Relaxed crystal structures

Fe2OsAlGe2 (I4mm), relaxed in r2SCAN:
{"group": "I4mm", "cell": {"a": 3.006, "c": 18.95}, "sites": [["Ge", "2a", 0, 0, 0], ["Os", "2a", 0, 0, 0.5714], ["Al", "2a", 0, 0, 0.1549], ["Fe", "2a", 0, 0, 0.7324], ["Fe", "2a", 0, 0, 0.2997], ["Ge", "2a", 0, 0, 0.8697]]}

Re5Fe2Al3Sb2 (I4mm), relaxed in r2SCAN:
{"group": "I4mm", "cell": {"a": 3.038, "c": 42.651}, "sites": [["Sb", "2a", 0, 0, 0], ["Fe", "2a", 0, 0, 0.5374], ["Al", "2a", 0, 0, 0.0713], ["Re", "2a", 0, 0, 0.6091], ["Re", "2a", 0, 0, 0.144], ["Al", "2a", 0, 0, 0.6819], ["Re", "2a", 0, 0, 0.2179], ["Re", "2a", 0, 0, 0.7548], ["Re", "2a", 0, 0, 0.2917], ["Al", "2a", 0, 0, 0.8282], ["Fe", "2a", 0, 0, 0.3625], ["Sb", "2a", 0, 0, 0.9002]]}

FeIr2Ga2Al (P4/nmm), relaxed in r2SCAN:
{"group": "P4/nmm", "origin": 2, "cell": {"a": 3.063, "c": 17.279}, "sites": [["Ga", "2c", 0.25, 0.25, 0.0455], ["Ir", "2c", 0.25, 0.25, 0.8759], ["Al", "2c", 0.25, 0.25, 0.2136], ["Ir", "2c", 0.25, 0.25, 0.7036], ["Ga", "2c", 0.25, 0.25, 0.386], ["Fe", "2c", 0.25, 0.25, 0.5348]]}

Ti9Fe4Ir3Bi2 (P4mm), relaxed in r2SCAN:
{"group": "P4mm", "cell": {"a": 4.275, "c": 16.21}, "sites": [["Ti", "1a", 0, 0, 0.0854], ["Bi", "1b", 0.5, 0.5, 0.0678], ["Ti", "2c", 0.5, 0, 0.2036], ["Fe", "1a", 0, 0, 0.2979], ["Ir", "1b", 0.5, 0.5, 0.3006], ["Ti", "2c", 0.5, 0, 0.3939], ["Ir", "1a", 0, 0, 0.4886], ["Fe", "1b", 0.5, 0.5, 0.4888], ["Ti", "2c", 0.5, 0, 0.5836], ["Fe", "1a", 0, 0, 0.6772], ["Ir", "1b", 0.5, 0.5, 0.6771], ["Ti", "2c", 0.5, 0, 0.7745], ["Fe", "1b", 0.5, 0.5, 0.8694], ["Bi", "1a", 0, 0, 0.9033]]}

V10Re3Fe3Sb2 (I4/mmm), relaxed in r2SCAN:
{"group": "I4/mmm", "cell": {"a": 4.181, "c": 30.655}, "sites": [["Fe", "2a", 0, 0, 0], ["Re", "2b", 0, 0, 0.5], ["V", "8g", 0, 0.5, 0.0488], ["Re", "4e", 0, 0, 0.0979], ["Fe", "4e", 0, 0, 0.4023], ["V", "8g", 0, 0.5, 0.1461], ["V", "4e", 0, 0, 0.1998], ["Sb", "4e", 0, 0, 0.2929]]}

V3ReFeSb (Amm2), relaxed in r2SCAN:
{"group": "Amm2", "cell": {"a": 4.228, "b": 4.232, "c": 21.111}, "sites": [["Sb", "2b", 0.5, 0, 0.5], ["V", "2a", 0, 0, 0.0097], ["V", "2b", 0.5, 0, 0.087], ["V", "2a", 0, 0, 0.5876], ["Re", "2a", 0, 0, 0.1568], ["Re", "2b", 0.5, 0, 0.6573], ["V", "2b", 0.5, 0, 0.2271], ["V", "2a", 0, 0, 0.7298], ["Fe", "2a", 0, 0, 0.2945], ["Fe", "2b", 0.5, 0, 0.7943], ["V", "2b", 0.5, 0, 0.3677], ["Sb", "2a", 0, 0, 0.875]]}

Ti6V4Fe3Ir3Bi2 (I-4m2), relaxed in r2SCAN:
{"group": "I-4m2", "cell": {"a": 4.27, "c": 31.793}, "sites": [["Fe", "2a", 0, 0, 0], ["Ir", "2b", 0, 0, 0.5], ["Ti", "4f", 0, 0.5, 0.0483], ["Ti", "4f", 0, 0.5, 0.9512], ["Ir", "4e", 0, 0, 0.0965], ["Fe", "4e", 0, 0, 0.4033], ["Ti", "4f", 0, 0.5, 0.1442], ["V", "4f", 0, 0.5, 0.8546], ["V", "4e", 0, 0, 0.197], ["Bi", "4e", 0, 0, 0.2906]]}

V10Re3Fe3Sb2 (Pmm2), relaxed in r2SCAN:
{"group": "Pmm2", "cell": {"a": 4.201, "b": 4.209, "c": 15.161}, "sites": [["Sb", "1d", 0.5, 0.5, 0.0859], ["V", "1a", 0, 0, 0.0999], ["V", "1b", 0, 0.5, 0.2072], ["V", "1c", 0.5, 0, 0.2068], ["Re", "1a", 0, 0, 0.3063], ["Re", "1d", 0.5, 0.5, 0.306], ["V", "1b", 0, 0.5, 0.4078], ["V", "1c", 0.5, 0, 0.4061], ["V", "1a", 0, 0, 0.507], ["Re", "1d", 0.5, 0.5, 0.5054], ["V", "1b", 0, 0.5, 0.6008], ["Fe", "1c", 0.5, 0, 0.6025], ["Fe", "1a", 0, 0, 0.6971], ["Fe", "1d", 0.5, 0.5, 0.6986], ["V", "1b", 0, 0.5, 0.7894], ["V", "1c", 0.5, 0, 0.7873], ["V", "1d", 0.5, 0.5, 0.8968], ["Sb", "1a", 0, 0, 0.9101]]}

V9W3Fe4Sb2 (Imm2), relaxed in r2SCAN:
{"group": "Imm2", "cell": {"a": 4.187, "b": 4.197, "c": 30.774}, "sites": [["Fe", "2a", 0, 0, 0], ["W", "2a", 0, 0, 0.5005], ["V", "2b", 0, 0.5, 0.0482], ["Fe", "2b", 0, 0.5, 0.5484], ["V", "2b", 0, 0.5, 0.951], ["V", "2b", 0, 0.5, 0.45], ["W", "2a", 0, 0, 0.0961], ["W", "2a", 0, 0, 0.901], ["Fe", "2a", 0, 0, 0.5965], ["Fe", "2a", 0, 0, 0.4022], ["V", "2b", 0, 0.5, 0.1453], ["V", "2b", 0, 0.5, 0.6457], ["V", "2b", 0, 0.5, 0.8524], ["V", "2b", 0, 0.5, 0.3524], ["V", "2a", 0, 0, 0.1974], ["V", "2a", 0, 0, 0.7991], ["Sb", "2a", 0, 0, 0.7059], ["Sb", "2a", 0, 0, 0.2912]]}

Ti9Fe4Ir3Bi2 (Imm2), relaxed in r2SCAN:
{"group": "Imm2", "cell": {"a": 4.292, "b": 4.294, "c": 32.047}, "sites": [["Fe", "2a", 0, 0, 0], ["Ir", "2a", 0, 0, 0.5009], ["Ti", "2b", 0, 0.5, 0.0476], ["Ti", "2b", 0, 0.5, 0.5491], ["Ti", "2b", 0, 0.5, 0.9526], ["Ti", "2b", 0, 0.5, 0.4529], ["Ir", "2a", 0, 0, 0.0951], ["Ir", "2a", 0, 0, 0.9048], ["Fe", "2a", 0, 0, 0.5974], ["Fe", "2a", 0, 0, 0.4062], ["Ti", "2b", 0, 0.5, 0.1415], ["Fe", "2b", 0, 0.5, 0.6428], ["Ti", "2b", 0, 0.5, 0.8574], ["Ti", "2b", 0, 0.5, 0.3574], ["Ti", "2a", 0, 0, 0.197], ["Ti", "2a", 0, 0, 0.7974], ["Bi", "2a", 0, 0, 0.7047], ["Bi", "2a", 0, 0, 0.2926]]}

Ti8Mn2Fe3Ir3Pb2 (I4/mmm), relaxed in r2SCAN:
{"group": "I4/mmm", "cell": {"a": 4.273, "c": 32.473}, "sites": [["Fe", "2a", 0, 0, 0], ["Ir", "2b", 0, 0, 0.5], ["Ti", "8g", 0, 0.5, 0.0475], ["Ir", "4e", 0, 0, 0.0948], ["Fe", "4e", 0, 0, 0.4058], ["Ti", "8g", 0, 0.5, 0.1424], ["Mn", "4e", 0, 0, 0.2017], ["Pb", "4e", 0, 0, 0.2907]]}
